Relaxed structures from a DFT study of these cases:
- methoxo(methyl)bis(methylcyclopentadienyl)hafnium adsorbed on amorphous MoO3 with 4.1 OH per nm² (a model of molybdenum's native oxide)
- the reaction O-H* + Hf(MeCp)2Me(OMe) → O-Hf(MeCp)2Me* + MeOH (Hf(MeCp)2Me(OMe) = methoxo(methyl)bis(methylcyclopentadienyl)hafnium) on amorphous MoO3 with 4.1 OH per nm² (a model of molybdenum's native oxide)
- the reaction O-H* + Hf(MeCp)2Me(OMe) → O-Hf(MeCp)2(OMe)* + CH4 (Hf(MeCp)2Me(OMe) = methoxo(methyl)bis(methylcyclopentadienyl)hafnium) on amorphous MoO3 with 4.1 OH per nm² (a model of molybdenum's native oxide)
- the reaction Hf(MeCp)2Me(OMe) → Hf(MeCp)2(OMe)* + Me* (Hf(MeCp)2Me(OMe) = methoxo(methyl)bis(methylcyclopentadienyl)hafnium) on amorphous MoO3 with 4.1 OH per nm² (a model of molybdenum's native oxide)

They can include metastable forms and reference structures, such as a clean host or a free molecule. Learned potentials proposed many of the starting structures, and made any amorphous part.

A slab (C14H26HfMo24O76), relaxed in r2SCAN+rVV10 with the first 43 atoms held:
141
Lattice="13 0 0 -6.5 11.2583 0 0 0 35" pbc="T T F"
O -2.15 4.494 6
O -0.95 9.185 7.228
O 8.567 1.091 7.396
Mo -2.117 4.834 7.626
O -1.539 6.527 7.747
O 6.435 5.624 7.984
O 9.152 5.327 8.115
O -0.499 4.086 8.322
O 10.257 3.019 8.43
O 5.812 8.746 8.506
O 2.169 2.164 8.592
O 3.189 4.625 8.637
Mo -1.074 8.255 8.609
O 0.763 7.199 8.722
Mo 8.962 1.84 8.828
O 2.924 8.847 8.979
O 7.749 3.328 9.081
Mo 7.602 5.463 9.164
O -2.623 8.65 9.317
O 4.824 2.537 9.488
Mo 2.947 3.269 9.6
O 0.022 9.267 9.84
O 9.829 0.616 9.915
O -0.38 1.605 9.936
O 7.693 7.056 9.885
Mo 1.635 8.255 9.87
Mo -0.29 3.282 9.985
O -5.095 9.765 10.029
O 7.378 1.193 10.089
Mo 6.277 8.704 10.109
O -2.503 11.09 10.23
Mo 6.331 2.698 10.397
O 1.331 3.843 10.587
O 6.424 4.612 10.554
O -1.199 6.78 10.633
O 5.244 7.024 10.683
O 5.21 9.742 10.908
Mo -3.538 9.984 10.949
O 9.081 5.018 10.977
O -1.529 3.874 11.064
O 2.178 7.141 11.236
O 3.85 4.557 11.278
O 2.118 9.838 11.312
O 3.048 2.056 11.464
Mo 9.021 0.251 11.621
O 9.072 2.455 11.715
Mo 4.911 5.761 11.887
O -2.718 8.588 11.971
O 5.961 2.428 12.05
Mo 9.681 4.042 12.276
Mo -1.505 7.24 12.256
O 7.085 8.262 12.373
O -4.085 10.899 12.35
O 10.328 0.203 12.653
O 7.534 0.493 12.848
O 0.162 7.741 12.771
O -2.135 5.759 12.938
O 0.85 2.028 12.998
Mo 2.754 1.687 13.14
O 6.141 5.135 13.075
O 3.916 6.667 13.085
Mo 1.957 7.068 13.215
O 11.117 3.119 13.489
O 4.543 0.732 13.635
O 8.631 4.411 13.623
O 3.302 3.08 13.906
O 1.477 5.589 13.857
Mo 6.284 1.153 13.988
Mo 7.021 8.376 14.107
Mo -0.509 2.279 14.233
O -1.893 8.06 14.444
O 2.192 8.2 14.48
O 6.619 2.826 14.593
O -4.557 9.166 14.741
O 5.597 9.251 14.656
O 2.104 0.754 14.922
O 11.958 0.752 14.898
Mo 6.771 4.74 14.883
O 7.138 6.717 14.868
H 2.789 9.563 14.982
H -2.27 10.758 14.991
O 3.253 10.403 15.274
O 6.565 0.22 15.356
O 0.096 3.25 15.496
O 5.328 4.865 15.695
H -0.8 4.704 15.796
O -2.519 10.385 15.862
O -1.547 5.328 15.952
H 8.481 6.852 15.967
Mo -2.489 8.374 16.031
O 8.033 4.609 16.221
O -3.604 6.808 16.326
Mo 4.787 10.465 16.251
Mo -4.466 11.025 16.415
O 10.24 2.93 16.499
H 2.873 5.165 16.519
H 3.729 6.713 16.591
O 6.803 10.631 16.623
Mo 9.918 4.605 16.725
H 4.554 2.674 16.804
H 2.003 6.651 16.913
H 10.658 1.484 17.082
C 2.946 6.111 17.055
O -1.207 8.11 17.061
H 6.174 2.06 17.227
O 4.663 9.125 17.244
O -3.933 9.247 17.343
O 10.859 0.557 17.403
H 5.986 6.992 17.533
O 2.368 0.852 17.646
C 5.256 2.503 17.633
H -4.644 8.692 17.701
H 7.52 6.395 18.225
H 4.8 1.779 18.315
O 5.542 3.698 18.286
O 9.99 4.856 18.386
C 3.189 5.904 18.51
C 6.51 6.745 18.461
H 8.057 2.916 18.738
H 2.601 3.781 18.812
H 6.589 7.664 19.056
C 2.918 4.721 19.242
H 3.888 7.899 19.194
C 3.607 6.888 19.444
Hf 5.408 5.098 19.593
H 7.366 1.703 19.815
C 7.952 2.621 19.783
H 8.954 2.402 20.161
H 8.547 5.483 20.158
C 7.306 3.695 20.59
C 3.153 4.972 20.611
C 7.709 5.049 20.68
C 3.564 6.329 20.738
C 6.158 3.548 21.412
H 3.016 4.268 21.417
H 5.603 2.63 21.551
C 6.849 5.718 21.585
H 3.803 6.84 21.658
H 6.908 6.76 21.862
C 5.902 4.784 22.054
H 5.114 4.978 22.763

A slab (C14H26HfMo24O76), relaxed in r2SCAN+rVV10 with the first 43 atoms held:
141
Lattice="13 0 0 -6.5 11.2583 0 0 0 35" pbc="T T F"
O -2.15 4.494 6
O -0.95 9.185 7.228
O 8.567 1.091 7.396
Mo -2.117 4.834 7.626
O -1.539 6.527 7.747
O 6.435 5.624 7.984
O 9.152 5.327 8.115
O -0.499 4.086 8.322
O 10.257 3.019 8.43
O 5.812 8.746 8.506
O 2.169 2.164 8.592
O 3.189 4.625 8.637
Mo -1.074 8.255 8.609
O 0.763 7.199 8.722
Mo 8.962 1.84 8.828
O 2.924 8.847 8.979
O 7.749 3.328 9.081
Mo 7.602 5.463 9.164
O -2.623 8.65 9.317
O 4.824 2.537 9.488
Mo 2.947 3.269 9.6
O 0.022 9.267 9.84
O 9.829 0.616 9.915
O -0.38 1.605 9.936
O 7.693 7.056 9.885
Mo 1.635 8.255 9.87
Mo -0.29 3.282 9.985
O -5.095 9.765 10.029
O 7.378 1.193 10.089
Mo 6.277 8.704 10.109
O -2.503 11.09 10.23
Mo 6.331 2.698 10.397
O 1.331 3.843 10.587
O 6.424 4.612 10.554
O -1.199 6.78 10.633
O 5.244 7.024 10.683
O 5.21 9.742 10.908
Mo -3.538 9.984 10.949
O 9.081 5.018 10.977
O -1.529 3.874 11.064
O 2.178 7.141 11.236
O 3.85 4.557 11.278
O 2.118 9.838 11.312
O 3.031 2.052 11.46
Mo 9.038 0.248 11.623
O 9.092 2.447 11.705
Mo 4.908 5.763 11.884
O -2.719 8.582 11.968
O 5.985 2.456 12.059
Mo 9.677 4.041 12.278
Mo -1.512 7.232 12.261
O 7.083 8.222 12.339
O -4.09 10.9 12.343
O 10.339 0.186 12.662
O 7.559 0.518 12.85
O 0.16 7.74 12.768
O -2.134 5.739 12.935
O 0.863 2.064 13.045
Mo 2.76 1.689 13.149
O 6.127 5.136 13.102
O 3.914 6.667 13.071
Mo 1.943 7.063 13.21
O 4.601 0.713 13.544
O 11.11 3.115 13.51
O 8.614 4.391 13.617
O 1.479 5.572 13.836
O 3.373 3.068 13.889
Mo 6.295 1.173 13.971
Mo 7.056 8.355 14.073
Mo -0.519 2.278 14.261
O -1.896 7.976 14.417
O 2.205 8.176 14.487
O 6.556 2.865 14.625
O 5.645 9.243 14.642
O -4.518 9.156 14.651
H -2.226 10.662 14.771
O 2.22 0.73 14.885
O 11.957 0.736 14.89
Mo 6.737 4.746 14.901
O 7.179 6.71 14.869
H 2.864 9.485 15.041
O 6.583 0.25 15.34
O 3.334 10.303 15.382
O 0.049 3.224 15.563
O -2.414 10.341 15.674
O 5.325 4.947 15.76
H -0.785 4.596 16.042
H 8.551 6.824 15.997
Mo -2.434 8.352 16.024
O 8.004 4.616 16.221
O -1.484 5.253 16.289
Mo 4.914 10.411 16.276
O -3.543 6.742 16.363
Mo -4.326 10.947 16.374
O 10.165 2.902 16.521
O -6.093 10.641 16.552
Mo 9.873 4.564 16.823
O -1.116 8.128 17.025
H 10.704 1.404 17.102
O -3.8 9.244 17.205
O 4.891 9.075 17.292
O 10.978 0.511 17.437
O 2.528 0.746 17.632
H 6.925 7.694 18.203
H -4.147 8.756 18.402
O 9.769 4.721 18.503
H 7.929 6.372 18.877
H -1.624 6.658 18.926
H 0.579 0.059 19.054
C 7.496 7.354 19.068
O -4.457 8.303 19.337
H -2.466 10.738 19.333
H 6.243 9.798 19.402
H -1.307 9.416 19.518
H -0.228 7.398 19.707
C -1.036 6.68 19.841
C 6.575 10.744 19.83
H 6.829 7.306 19.929
H -0.593 5.687 19.954
H 12.176 0.039 20.11
C -1.987 10.075 20.064
H 2.543 0.806 20.697
H 9.321 5.768 20.735
H -1.372 10.718 20.702
C -1.865 7.004 21.035
C -5.548 10.559 21.019
Hf -3.561 8.937 21.137
C 2.106 0.05 21.331
C -3.133 6.464 21.356
C -1.499 7.866 22.098
H -0.587 8.443 22.142
C 7.24 9.651 22.094
H 6.429 8.939 22.164
C -3.542 6.976 22.612
C -3.917 10.9 22.605
H 3.451 0.035 23.113
H 8.542 6.736 23.131
C -2.517 7.84 23.078
C -4.782 9.894 23.087
H -2.51 8.378 24.012
H -4.701 9.38 24.031

A slab (C14H26HfMo24O76), relaxed in r2SCAN+rVV10 with the first 43 atoms held:
141
Lattice="13 0 0 -6.5 11.2583 0 0 0 35" pbc="T T F"
O -2.15 4.494 6
O -0.95 9.185 7.228
O 8.567 1.091 7.396
Mo -2.117 4.834 7.626
O -1.539 6.527 7.747
O 6.435 5.624 7.984
O 9.152 5.327 8.115
O -0.499 4.086 8.322
O 10.257 3.019 8.43
O 5.812 8.746 8.506
O 2.169 2.164 8.592
O 3.189 4.625 8.637
Mo -1.074 8.255 8.609
O 0.763 7.199 8.722
Mo 8.962 1.84 8.828
O 2.924 8.847 8.979
O 7.749 3.328 9.081
Mo 7.602 5.463 9.164
O -2.623 8.65 9.317
O 4.824 2.537 9.488
Mo 2.947 3.269 9.6
O 0.022 9.267 9.84
O 9.829 0.616 9.915
O -0.38 1.605 9.936
O 7.693 7.056 9.885
Mo 1.635 8.255 9.87
Mo -0.29 3.282 9.985
O -5.095 9.765 10.029
O 7.378 1.193 10.089
Mo 6.277 8.704 10.109
O -2.503 11.09 10.23
Mo 6.331 2.698 10.397
O 1.331 3.843 10.587
O 6.424 4.612 10.554
O -1.199 6.78 10.633
O 5.244 7.024 10.683
O 5.21 9.742 10.908
Mo -3.538 9.984 10.949
O 9.081 5.018 10.977
O -1.529 3.874 11.064
O 2.178 7.141 11.236
O 3.85 4.557 11.278
O 2.118 9.838 11.312
O 3.048 2.058 11.465
Mo 9.02 0.251 11.621
O 9.073 2.455 11.709
Mo 4.91 5.762 11.887
O 5.96 2.426 12.049
O -2.716 8.59 11.973
Mo 9.683 4.04 12.273
Mo -1.504 7.241 12.256
O 7.096 8.268 12.377
O -4.085 10.899 12.35
O 10.328 0.205 12.655
O 7.535 0.495 12.845
O 0.161 7.744 12.77
O -2.132 5.76 12.94
O 0.845 2.019 13
Mo 2.754 1.689 13.14
O 6.14 5.142 13.072
O 3.912 6.668 13.087
Mo 1.959 7.069 13.215
O 11.111 3.113 13.494
O 4.537 0.743 13.641
O 8.628 4.409 13.615
O 3.287 3.088 13.907
O 1.474 5.591 13.855
Mo 6.286 1.154 13.988
Mo 7.032 8.377 14.111
Mo -0.512 2.273 14.235
O -1.895 8.062 14.449
O 2.189 8.2 14.483
O 6.63 2.817 14.592
O 5.605 9.247 14.66
O -4.55 9.169 14.754
O 11.957 0.749 14.91
O 2.099 0.756 14.925
Mo 6.783 4.744 14.878
O 7.155 6.719 14.873
H 2.791 9.559 14.983
H -2.268 10.767 14.997
O 3.258 10.396 15.28
O 6.563 0.208 15.35
O 0.095 3.25 15.492
O 5.342 4.858 15.697
H -0.813 4.697 15.803
O -2.518 10.394 15.868
O -1.552 5.323 15.978
H 8.493 6.855 15.965
Mo -2.485 8.38 16.036
O 8.061 4.595 16.22
Mo 4.793 10.454 16.256
O -3.602 6.824 16.351
Mo -4.464 11.032 16.42
H 2.858 5.068 16.461
O 10.264 2.924 16.568
H 3.62 6.665 16.565
O 6.809 10.624 16.63
H 4.611 2.546 16.714
Mo 9.916 4.598 16.76
H 1.897 6.493 16.861
C 2.869 6.01 17.009
H 10.674 1.474 17.108
O -1.2 8.12 17.065
H 6.249 2.035 17.194
O 4.667 9.108 17.244
O 10.867 0.538 17.417
O -3.918 9.265 17.361
H 5.894 6.901 17.527
C 5.286 2.399 17.569
O 2.363 0.865 17.65
H -4.629 8.708 17.709
H 4.851 1.631 18.215
H 7.425 6.283 18.198
O 5.458 3.596 18.257
O 9.957 4.883 18.419
C 6.42 6.635 18.45
C 3.102 5.804 18.464
H 8.066 2.891 18.745
H 2.507 3.681 18.767
H 6.514 7.547 19.053
H 3.806 7.798 19.144
C 2.822 4.621 19.199
C 3.519 6.79 19.398
Hf 5.314 4.991 19.558
H 7.329 1.646 19.757
C 7.907 2.569 19.776
H 8.891 2.349 20.197
H 8.429 5.437 20.181
C 7.217 3.619 20.576
C 3.044 4.876 20.565
C 7.593 4.983 20.687
C 3.459 6.235 20.692
C 6.06 3.439 21.379
H 2.895 4.177 21.373
H 5.521 2.509 21.497
C 6.707 5.622 21.586
H 3.686 6.748 21.614
H 6.741 6.661 21.877
C 5.77 4.661 22.029
H 4.97 4.832 22.731

A slab (C13H22HfMo24O75), relaxed in r2SCAN+rVV10 with the first 43 atoms held:
135
Lattice="13 0 0 -6.5 11.2583 0 0 0 35" pbc="T T F"
O -2.151 4.494 6
O -0.95 9.185 7.228
O 8.567 1.091 7.396
Mo -2.117 4.834 7.626
O -1.539 6.527 7.747
O 6.435 5.624 7.984
O 9.152 5.327 8.115
O -0.499 4.087 8.322
O 10.257 3.019 8.429
O 5.813 8.746 8.506
O 2.169 2.164 8.592
O 3.189 4.625 8.637
Mo -1.074 8.255 8.609
O 0.763 7.199 8.722
Mo 8.963 1.84 8.828
O 2.924 8.847 8.979
O 7.749 3.328 9.081
Mo 7.602 5.463 9.164
O -2.623 8.65 9.317
O 4.824 2.537 9.488
Mo 2.947 3.269 9.6
O 0.022 9.267 9.84
O 9.829 0.616 9.915
O -0.38 1.605 9.936
O 7.693 7.056 9.885
Mo 1.635 8.255 9.87
Mo -0.291 3.282 9.985
O -5.095 9.765 10.029
O 7.378 1.193 10.089
Mo 6.277 8.704 10.109
O -2.503 11.09 10.23
Mo 6.331 2.698 10.397
O 1.331 3.843 10.587
O 6.424 4.612 10.554
O -1.199 6.78 10.633
O 5.244 7.024 10.683
O 5.21 9.742 10.908
Mo -3.538 9.984 10.949
O 9.081 5.018 10.977
O -1.529 3.874 11.064
O 2.178 7.141 11.236
O 3.85 4.557 11.278
O 2.118 9.838 11.312
O 3.03 2.047 11.452
Mo 9.021 0.253 11.625
O 9.055 2.455 11.709
Mo 4.901 5.767 11.885
O -2.708 8.589 11.972
O 5.964 2.442 12.054
Mo 9.665 4.041 12.285
Mo -1.505 7.231 12.258
O 7.185 8.265 12.322
O -4.083 10.893 12.356
O 10.317 0.203 12.674
O 7.527 0.511 12.845
O 0.159 7.753 12.762
O -2.124 5.738 12.934
O 0.829 1.982 13.024
Mo 2.732 1.682 13.129
O 6.128 5.128 13.079
O 3.922 6.683 13.075
Mo 1.961 7.121 13.22
O 11.079 3.052 13.478
O 4.562 0.733 13.609
O 8.621 4.415 13.632
O 3.292 3.075 13.884
O 1.502 5.664 13.923
Mo 6.279 1.185 13.978
Mo 7.088 8.411 14.054
Mo -0.535 2.269 14.258
O -1.875 7.995 14.428
O 2.229 8.296 14.433
O 5.715 9.383 14.505
O 6.552 2.874 14.612
O 7.075 6.752 14.843
O -4.471 9.116 14.768
O 2.166 0.738 14.916
Mo 6.684 4.774 14.903
H -2.218 10.703 14.936
H 2.885 9.658 15.045
O 11.999 0.794 15.073
O 6.58 0.265 15.349
O 0.081 3.351 15.418
O 3.316 10.465 15.433
O 5.248 4.932 15.723
H -0.856 4.728 15.788
O -2.434 10.348 15.823
H 8.447 6.88 15.894
O -1.594 5.341 16.012
Mo -2.48 8.337 16.005
O 7.925 4.667 16.229
O -3.673 6.83 16.33
Mo 4.917 10.386 16.334
O 10.089 2.966 16.425
Mo -4.347 11.039 16.426
Mo 9.843 4.616 16.725
O -6.061 10.625 16.68
O 4.912 8.837 16.982
O -1.221 8.035 17.054
H 0.905 9.82 17.088
H 8.428 1.143 17.211
O -3.805 9.285 17.389
O 2.52 0.88 17.635
H -0.336 2.166 17.582
O 11.013 0.162 17.72
H -4.524 8.765 17.762
H 2.365 9.149 17.8
C 1.41 9.627 18.035
C 8.295 0.927 18.262
H -0.62 3.73 18.352
O 9.886 4.791 18.407
C -0.16 2.752 18.485
H 0.919 2.892 18.568
H 0.818 8.904 18.597
C 1.57 10.896 18.805
H 8.523 2.928 19.222
C 8.365 1.865 19.319
Hf 10.343 0.456 19.635
C -0.692 2.076 19.702
H 3.507 8.904 19.658
H 0.51 0.207 19.784
H 5.169 9.299 20.101
C -0.248 0.835 20.23
C 1.499 11.046 20.213
C 4.121 9.581 20.258
H 10.753 3.481 20.421
C 8.167 1.156 20.534
C 11.294 2.558 20.561
H 1.334 10.242 20.915
H 3.893 9.37 21.308
C 12.057 0.581 21.435
H 8.126 1.589 21.521
C 11.145 1.64 21.639
H 5.687 10.98 22.072
H 10.476 1.748 22.479

A slab (C13H22HfMo24O75), relaxed in r2SCAN+rVV10 with the first 43 atoms held:
135
Lattice="13 0 0 -6.5 11.2583 0 0 0 35" pbc="T T F"
O -2.15 4.494 6
O -0.95 9.185 7.229
O 8.567 1.091 7.396
Mo -2.117 4.834 7.626
O -1.539 6.527 7.747
O 6.435 5.624 7.984
O 9.152 5.327 8.115
O -0.499 4.086 8.322
O 10.257 3.019 8.43
O 5.812 8.746 8.506
O 2.169 2.164 8.592
O 3.189 4.625 8.637
Mo -1.074 8.255 8.609
O 0.763 7.199 8.722
Mo 8.962 1.84 8.828
O 2.924 8.847 8.979
O 7.749 3.328 9.081
Mo 7.602 5.463 9.164
O -2.623 8.65 9.317
O 4.824 2.537 9.488
Mo 2.947 3.269 9.6
O 0.022 9.267 9.84
O 9.829 0.616 9.915
O -0.38 1.605 9.937
O 7.693 7.056 9.885
Mo 1.635 8.255 9.87
Mo -0.29 3.282 9.985
O -5.095 9.765 10.029
O 7.378 1.193 10.089
Mo 6.277 8.704 10.109
O -2.503 11.09 10.23
Mo 6.331 2.698 10.397
O 1.331 3.843 10.587
O 6.424 4.612 10.554
O -1.199 6.78 10.633
O 5.244 7.024 10.683
O 5.21 9.742 10.908
Mo -3.538 9.984 10.949
O 9.081 5.018 10.977
O -1.529 3.874 11.064
O 2.178 7.141 11.236
O 3.85 4.557 11.278
O 2.118 9.838 11.312
O 3.031 2.048 11.453
Mo 9.023 0.253 11.624
O 9.058 2.454 11.706
Mo 4.902 5.767 11.885
O -2.706 8.59 11.972
O 5.964 2.442 12.054
Mo 9.67 4.041 12.282
Mo -1.503 7.233 12.258
O 7.188 8.264 12.321
O -4.083 10.893 12.356
O 10.319 0.202 12.674
O 7.529 0.511 12.845
O 0.162 7.756 12.761
O -2.12 5.74 12.935
O 0.832 1.983 13.025
Mo 2.735 1.681 13.13
O 6.131 5.128 13.077
O 3.923 6.683 13.075
Mo 1.962 7.119 13.22
O 11.084 3.052 13.478
O 4.564 0.731 13.609
O 8.627 4.414 13.63
O 3.295 3.074 13.884
O 1.501 5.662 13.92
Mo 6.281 1.184 13.978
Mo 7.09 8.41 14.053
Mo -0.532 2.268 14.259
O -1.872 7.996 14.429
O 2.229 8.293 14.435
O 5.718 9.384 14.501
O 6.555 2.873 14.611
O 7.075 6.751 14.842
O -4.468 9.114 14.767
O 2.168 0.737 14.916
Mo 6.686 4.773 14.902
H -2.216 10.702 14.938
H 2.886 9.656 15.04
O 12.001 0.792 15.072
O 6.582 0.263 15.349
O 0.083 3.347 15.422
O 3.318 10.463 15.426
O 5.249 4.93 15.722
H -0.854 4.726 15.79
O -2.432 10.347 15.824
H 8.448 6.878 15.893
O -1.592 5.339 16.013
Mo -2.479 8.335 16.005
O 7.926 4.667 16.228
O -3.671 6.828 16.328
Mo 4.918 10.382 16.328
O 10.089 2.963 16.422
Mo -4.346 11.038 16.426
Mo 9.844 4.613 16.724
O -6.06 10.622 16.679
O 4.913 8.832 16.975
O -1.222 8.032 17.056
H 0.901 9.801 17.068
H 8.428 1.127 17.192
O -3.805 9.284 17.389
O 2.519 0.879 17.636
H -0.345 2.162 17.586
O 11.011 0.157 17.713
H -4.525 8.763 17.761
H 2.366 9.139 17.775
C 1.409 9.61 18.013
C 8.29 0.912 18.241
H -0.631 3.723 18.361
O 9.885 4.785 18.406
C -0.171 2.744 18.491
H 0.907 2.883 18.579
H 0.823 8.884 18.576
C 1.563 10.88 18.783
H 8.511 2.913 19.203
C 8.353 1.849 19.299
Hf 10.331 0.442 19.625
H 3.495 8.888 19.64
C -0.707 2.064 19.705
H 0.497 0.196 19.785
H 5.157 9.284 20.087
C -0.263 0.822 20.231
C 4.108 9.564 20.242
C 1.484 11.03 20.191
H 10.733 3.465 20.422
C 8.15 1.14 20.513
C 11.275 2.541 20.562
H 1.317 10.226 20.892
H 3.88 9.351 21.291
C 12.037 0.563 21.432
H 8.104 1.573 21.5
C 11.123 1.62 21.636
H 5.665 10.959 22.066
H 10.45 1.724 22.473

A slab (H6Mo24O75), relaxed in r2SCAN+rVV10 with the first 43 atoms held:
105
Lattice="13 0 0 -6.5 11.2583 0 0 0 35" pbc="T T F"
O -2.151 4.494 6
O -0.95 9.185 7.228
O 8.567 1.091 7.396
Mo -2.117 4.834 7.626
O -1.539 6.527 7.747
O 6.435 5.624 7.984
O 9.152 5.327 8.115
O -0.499 4.087 8.322
O 10.257 3.019 8.429
O 5.813 8.746 8.506
O 2.169 2.164 8.592
O 3.189 4.625 8.637
Mo -1.074 8.255 8.609
O 0.763 7.199 8.722
Mo 8.963 1.84 8.828
O 2.924 8.847 8.979
O 7.749 3.328 9.081
Mo 7.602 5.463 9.164
O -2.623 8.65 9.317
O 4.824 2.537 9.488
Mo 2.947 3.269 9.6
O 0.022 9.267 9.84
O 9.829 0.616 9.915
O -0.38 1.605 9.936
O 7.693 7.056 9.885
Mo 1.635 8.255 9.87
Mo -0.291 3.282 9.985
O -5.095 9.765 10.029
O 7.378 1.193 10.089
Mo 6.277 8.704 10.109
O -2.503 11.09 10.23
Mo 6.331 2.698 10.397
O 1.331 3.843 10.587
O 6.424 4.612 10.554
O -1.199 6.78 10.633
O 5.244 7.024 10.683
O 5.21 9.742 10.908
Mo -3.538 9.984 10.949
O 9.081 5.018 10.977
O -1.529 3.874 11.064
O 2.178 7.141 11.236
O 3.85 4.557 11.278
O 2.118 9.838 11.312
O 3.036 2.049 11.444
Mo 9.024 0.251 11.619
O 9.068 2.451 11.712
Mo 4.91 5.758 11.886
O -2.71 8.594 11.976
O 5.971 2.442 12.054
Mo 9.667 4.042 12.284
Mo -1.505 7.237 12.257
O 7.125 8.264 12.401
O -4.091 10.896 12.35
O 10.326 0.2 12.657
O 7.533 0.499 12.842
O 0.166 7.738 12.768
O -2.141 5.758 12.936
O 0.853 2.059 13.01
Mo 2.747 1.694 13.126
O 6.116 5.104 13.097
O 3.92 6.668 13.073
Mo 1.95 7.057 13.214
O 11.104 3.131 13.493
O 4.564 0.714 13.575
O 8.61 4.406 13.623
O 1.481 5.566 13.833
O 3.346 3.075 13.873
Mo 6.278 1.148 13.975
Mo 7.033 8.37 14.133
Mo -0.522 2.292 14.238
O -1.865 8.009 14.431
O 2.201 8.167 14.494
O 6.574 2.832 14.619
O 5.632 9.289 14.634
H -2.274 10.694 14.842
O 2.15 0.757 14.886
O 11.938 0.763 14.885
Mo 6.703 4.721 14.911
O 7.046 6.713 14.874
O -4.532 9.099 14.857
H 2.829 9.519 15.036
O 6.56 0.21 15.334
O 3.283 10.361 15.328
O 0.061 3.248 15.52
O -2.488 10.354 15.735
O 5.278 4.869 15.752
H -0.817 4.696 15.888
O -1.562 5.32 16.048
Mo -2.504 8.355 15.993
H 8.435 6.881 16.079
O 7.966 4.63 16.223
O -3.623 6.784 16.314
Mo 4.833 10.474 16.279
Mo -4.411 11.016 16.379
O 10.16 2.927 16.491
O -6.158 10.712 16.583
Mo 9.871 4.6 16.756
H 10.627 1.466 17.109
O -1.257 8.134 17.075
O 4.805 9.118 17.252
O 10.879 0.555 17.431
O -3.884 9.27 17.368
O 2.494 0.796 17.625
H -3.56 9.386 18.268
O 9.899 4.805 18.418

A slab (C13H22HfMo24O76), relaxed in r2SCAN+rVV10 with the first 43 atoms held:
136
Lattice="13 0 0 -6.5 11.2583 0 0 0 35" pbc="T T F"
O -2.151 4.494 6
O -0.95 9.185 7.228
O 8.567 1.091 7.396
Mo -2.117 4.834 7.626
O -1.539 6.527 7.747
O 6.435 5.624 7.984
O 9.152 5.327 8.115
O -0.499 4.087 8.322
O 10.257 3.019 8.429
O 5.813 8.746 8.506
O 2.169 2.164 8.592
O 3.189 4.625 8.637
Mo -1.074 8.255 8.609
O 0.763 7.199 8.722
Mo 8.963 1.84 8.828
O 2.924 8.847 8.979
O 7.749 3.328 9.081
Mo 7.602 5.463 9.164
O -2.623 8.65 9.317
O 4.824 2.537 9.488
Mo 2.947 3.269 9.6
O 0.022 9.267 9.84
O 9.829 0.616 9.915
O -0.38 1.605 9.936
O 7.693 7.056 9.885
Mo 1.635 8.255 9.87
Mo -0.291 3.282 9.985
O -5.095 9.765 10.029
O 7.378 1.193 10.089
Mo 6.277 8.704 10.109
O -2.503 11.09 10.23
Mo 6.331 2.698 10.397
O 1.331 3.843 10.587
O 6.424 4.612 10.554
O -1.199 6.78 10.633
O 5.244 7.024 10.683
O 5.21 9.742 10.908
Mo -3.538 9.984 10.949
O 9.081 5.018 10.977
O -1.529 3.874 11.064
O 2.178 7.141 11.236
O 3.85 4.557 11.278
O 2.118 9.838 11.312
O 3.014 2.065 11.457
Mo 9.033 0.25 11.631
O 9.097 2.445 11.717
Mo 4.916 5.752 11.886
O -2.692 8.603 12.003
O 6 2.443 12.056
Mo 9.671 4.045 12.285
Mo -1.496 7.242 12.258
O -4.11 10.896 12.336
O 7.152 8.245 12.381
O 10.338 0.179 12.665
O 0.177 7.75 12.747
O 7.573 0.509 12.895
O -2.145 5.768 12.954
Mo 2.77 1.695 13.141
O 0.854 2.009 13.108
O 6.089 5.066 13.088
O 3.915 6.667 13.078
Mo 1.967 7.066 13.187
O 4.565 0.783 13.466
O 11.121 3.14 13.52
O 8.6 4.389 13.615
O 1.466 5.578 13.806
O 3.3 3.097 13.9
Mo 6.251 1.149 13.965
Mo 7.149 8.334 14.117
Mo -0.521 2.31 14.302
O -1.733 7.989 14.517
O 2.209 8.198 14.454
O 6.549 2.792 14.634
O -4.345 9.003 14.737
O 5.795 9.308 14.702
O 7.059 6.682 14.833
O 2.317 0.692 14.947
O 11.966 0.776 14.949
Mo 6.698 4.74 14.919
H 2.951 9.444 15.034
O 6.371 0.137 15.336
O 3.417 10.245 15.417
O 0.077 3.267 15.591
H -1.585 10.661 15.739
O 5.279 4.862 15.778
H 1.713 5.893 15.969
Mo -2.52 8.142 16.038
O -3.463 6.616 16.144
O -2.374 10.191 16.097
O 7.969 4.546 16.248
H -0.733 4.532 16.289
Mo 4.985 10.408 16.32
Mo -4.253 10.969 16.432
O 10.268 3.065 16.508
O -6.017 10.681 16.619
O -1.271 5.281 16.651
H 1.331 8.452 16.747
Mo 9.789 4.691 16.841
C 1.785 6.28 16.975
H 10.803 1.43 17.106
H 1.927 3.508 17.326
O -1.31 7.8 17.253
O -3.986 9.065 17.323
C 1.601 7.627 17.386
O 4.977 9.095 17.358
O 11.014 0.531 17.451
H -4.807 8.579 17.469
O 2.617 0.775 17.673
H 3.526 3.928 17.918
C 2.456 4.049 18.112
C 2.104 5.497 18.116
Hf -0.245 6.244 18.353
O 9.631 4.846 18.507
H -0.822 9.993 18.502
H -0.185 2.589 18.674
C 1.749 7.674 18.786
H 2.235 3.577 19.069
O -0.528 4.552 19.175
C 2.053 6.362 19.237
H -2.427 9.814 19.169
H 11.249 2.931 19.45
C -0.688 3.191 19.44
H 1.639 8.545 19.413
C -1.377 9.931 19.446
H -2.25 7.105 19.793
H -1.251 10.883 19.961
C -1.266 7.406 20.162
H 2.219 6.07 20.264
C -0.901 8.807 20.287
H -0.256 2.938 20.413
C -0.633 6.73 21.259
C -0.014 8.915 21.365
H -0.771 5.689 21.51
H 0.469 9.832 21.674
C 0.16 7.652 21.95
H 0.795 7.425 22.794
